Relaxed structures: Imm2 Cu2SnTe3(121) on P-6m2 WC(10-11)

2 cells of Cu2SnTe3(121) on 10 of WC(10-11), with [3-1-1] along [5-4-1-6]; the film is strained by +3.7% and −3.1% in the plane and +0.0% along its normal. The learned potential PET-MAD placed the film on the substrate, for up to three pairs of terminations. DFT then relaxed up to 6 Å on each side of the interface, with the rest of the substrate held and the rest of the film rigid, and the same atoms of each slab alone.

The interface (70 C, 16 Cu, 8 Sn, 24 Te and 70 W atoms), relaxed in r2SCAN+rVV10:
188
Lattice="5.8098 7.5774 0 -8.7147 7.5774 0 0 0 38.4" pbc="T T F"
C -2.908 2.945 6.83
C -0.003 2.945 6.83
C -7.265 6.734 6.83
C -4.36 6.734 6.83
C -1.455 6.734 6.83
C 1.45 6.734 6.83
C 4.355 6.734 6.83
C -5.813 10.522 6.83
C -2.908 10.522 6.83
C -0.003 10.522 6.83
W -1.45 1.397 7.116
W -5.808 5.185 7.116
W -2.903 5.185 7.116
W 0.002 5.185 7.116
W 2.907 5.185 7.116
W -7.26 8.974 7.116
W -4.355 8.974 7.116
W -1.45 8.974 7.116
W 1.454 8.974 7.116
W -2.903 12.763 7.116
C 0 0.858 8.673
C -4.358 4.646 8.673
C -1.453 4.646 8.673
C 1.452 4.646 8.673
C -5.81 8.435 8.673
C -2.905 8.435 8.673
C 0 8.435 8.673
C 2.904 8.435 8.673
C -4.358 12.224 8.673
C -1.453 12.224 8.673
W -2.906 3.023 8.965
W -0.001 3.023 8.965
W -7.263 6.812 8.965
W -4.358 6.812 8.965
W -1.453 6.812 8.965
W 1.452 6.812 8.965
W 4.357 6.812 8.965
W -5.811 10.601 8.965
W -2.906 10.601 8.965
W -0.001 10.601 8.965
C -1.454 2.513 10.568
C 1.451 2.513 10.568
C -5.811 6.301 10.568
C -2.906 6.301 10.568
C -0.001 6.301 10.568
C 2.904 6.301 10.568
C -4.359 10.09 10.568
C -1.454 10.09 10.568
C 1.451 10.09 10.568
C -2.906 13.879 10.568
W 0 0.901 10.872
W -4.357 4.69 10.872
W -1.452 4.69 10.872
W 1.452 4.69 10.872
W -5.81 8.479 10.872
W -2.905 8.479 10.872
W 0 8.479 10.872
W 2.905 8.479 10.872
W -4.357 12.268 10.872
W -1.452 12.268 10.872
C -2.905 4.182 12.451
C 0 4.182 12.451
C 2.905 4.182 12.451
C -7.262 7.971 12.451
C -4.357 7.971 12.451
C -1.453 7.971 12.451
C 1.452 7.971 12.451
C 4.357 7.971 12.451
C -2.905 11.759 12.451
C 0 11.759 12.451
W -1.453 2.566 12.765
W 1.452 2.566 12.765
W -5.81 6.355 12.765
W -2.905 6.355 12.765
W 0 6.355 12.765
W 2.905 6.355 12.765
W -4.357 10.143 12.765
W -1.452 10.143 12.765
W 1.452 10.143 12.765
W -2.905 13.932 12.765
C -0.001 2.063 14.336
C -4.359 5.856 14.337
C -1.454 5.853 14.336
C 1.451 5.851 14.33
C 4.36 5.855 14.336
C -5.812 9.646 14.33
C -2.904 9.645 14.329
C -0.001 9.64 14.333
C 2.906 9.64 14.329
C -1.452 13.432 14.342
W -2.905 4.237 14.641
W -0.004 4.235 14.641
W 2.906 4.239 14.639
W -7.261 8.025 14.645
W -4.358 8.029 14.637
W -1.453 8.022 14.639
W 1.451 8.024 14.636
W 4.363 8.025 14.641
W -2.9 11.819 14.643
W 0.002 11.813 14.643
C -1.454 3.748 16.225
C 1.438 3.748 16.211
C -5.817 7.541 16.216
C -2.898 7.538 16.209
C -0.005 7.525 16.224
C 2.906 7.532 16.223
C -4.349 11.33 16.229
C -1.447 11.334 16.234
C 1.457 11.318 16.214
C -2.896 15.117 16.229
W 0.002 2.112 16.546
W -4.36 5.897 16.536
W -1.452 5.904 16.546
W 1.442 5.903 16.522
W 4.366 5.905 16.53
W -5.812 9.705 16.525
W -2.902 9.701 16.517
W 0 9.687 16.524
W 2.909 9.684 16.516
W -1.446 13.481 16.558
C -2.921 5.429 18.048
C -0.004 5.425 18.044
C 2.901 5.393 18.002
C -1.459 9.207 18.007
C 1.466 9.167 17.982
C -2.903 13.004 18.029
C -1.451 1.599 18.078
C -5.791 5.393 18.107
C -7.256 9.246 18.057
C -4.354 9.222 18.056
W -5.741 7.626 18.348
W -2.938 7.632 18.346
W 2.877 7.592 18.347
W -4.294 3.752 18.388
W -1.476 3.79 18.375
W 1.49 3.812 18.359
W 0.024 7.6 18.418
W 5.788 7.588 18.394
W -4.364 11.393 18.391
W -1.49 11.353 18.409
Sn -4.378 5.907 20.343
Te 0.028 9.971 20.289
Te 4.267 6.237 20.432
Cu -2.884 3.589 20.616
Te -1.703 7.137 20.713
Te -7.122 7.81 20.657
Cu -3.054 11.363 20.684
Te 0.143 3.742 20.765
Sn 1.313 6.6 20.93
Te -1.257 12.702 22.108
Cu 1.617 2.283 22.31
Cu 0.088 10.55 22.821
Te -4.805 10.817 22.844
Sn -3.992 8.074 22.894
Sn 3.337 8.137 22.927
Te -3.247 3.284 23.13
Te -1.252 8.748 23.988
Te 0.27 1.002 24.059
Cu -7.231 6.312 24.379
Cu 0.009 6.732 24.802
Te -4.859 6.735 25.239
Te 2.455 6.73 25.209
Cu -3.607 4.475 25.307
Cu -5.059 12.052 25.307
Te -1.265 5.046 26.129
Te -2.718 12.624 26.129
Sn -0.03 2.522 26.442
Sn -1.483 10.099 26.442
Te -6.015 10.467 27.105
Te 1.247 10.467 27.105
Cu -4.898 8.15 27.361
Cu 2.365 8.15 27.361
Te -2.558 8.38 28.342
Te 4.705 8.38 28.342
Cu -1.307 6.09 28.471
Cu -2.759 13.668 28.471
Te -6.122 6.622 29.02
Te 1.14 6.622 29.02
Sn -4.697 4.258 29.672
Sn 2.565 4.258 29.672
Cu -0.785 2.651 30.03
Cu -2.237 10.228 30.03
Te -2.134 4.745 30.459
Te -3.587 12.322 30.459
Cu -6.642 8.386 30.605
Cu 0.62 8.386 30.605
Te 1.21 2.835 31.623
Te -0.242 10.412 31.623

The strained slab of Imm2 Cu2SnTe3(121) alone (16 Cu, 8 Sn and 24 Te atoms), relaxed in r2SCAN+rVV10:
48
Lattice="5.8098 7.5774 0 -8.7147 7.5774 0 0 0 25.6" pbc="T T F"
Sn 1.089 6.287 6.906
Te 1.089 1.425 7.013
Te -0.382 8.778 7.203
Te 3.727 7.258 7.805
Te -2.929 7.507 7.784
Sn -6.041 7.257 8.318
Cu -3.964 12.83 8.848
Cu -2.267 5.332 8.88
Te -1.513 12.463 9.106
Cu 1.325 2.67 9.202
Te 0.19 4.991 9.267
Cu -0.092 10.284 9.258
Te -3.609 3.527 10.017
Te -5.103 10.99 10.101
Sn -3.661 8.557 10.333
Sn 3.476 8.571 10.261
Te 0.395 1.166 11.083
Te -0.923 8.762 11.134
Cu -7.178 6.356 11.237
Cu 0.121 6.416 11.38
Te -4.853 6.861 12.241
Cu -3.536 4.618 12.349
Te 2.458 6.888 12.258
Cu -4.989 12.196 12.349
Te -1.195 5.19 13.171
Te -2.647 12.767 13.171
Sn 0.041 2.665 13.484
Sn -1.412 10.243 13.484
Te -5.944 10.61 14.147
Te 1.318 10.61 14.147
Cu -4.827 8.293 14.403
Cu 2.435 8.294 14.403
Te -1.035 0.946 15.384
Te -2.487 8.523 15.384
Cu -1.236 6.234 15.513
Cu -2.689 13.811 15.513
Te -6.052 6.766 16.062
Te 1.211 6.766 16.062
Sn -4.627 4.402 16.714
Sn 2.635 4.402 16.714
Cu -0.714 2.795 17.072
Cu -2.167 10.372 17.072
Te -2.064 4.888 17.501
Te -3.516 12.466 17.501
Cu -6.572 8.53 17.648
Cu 0.69 8.53 17.648
Te 1.281 2.978 18.665
Te -0.172 10.556 18.665
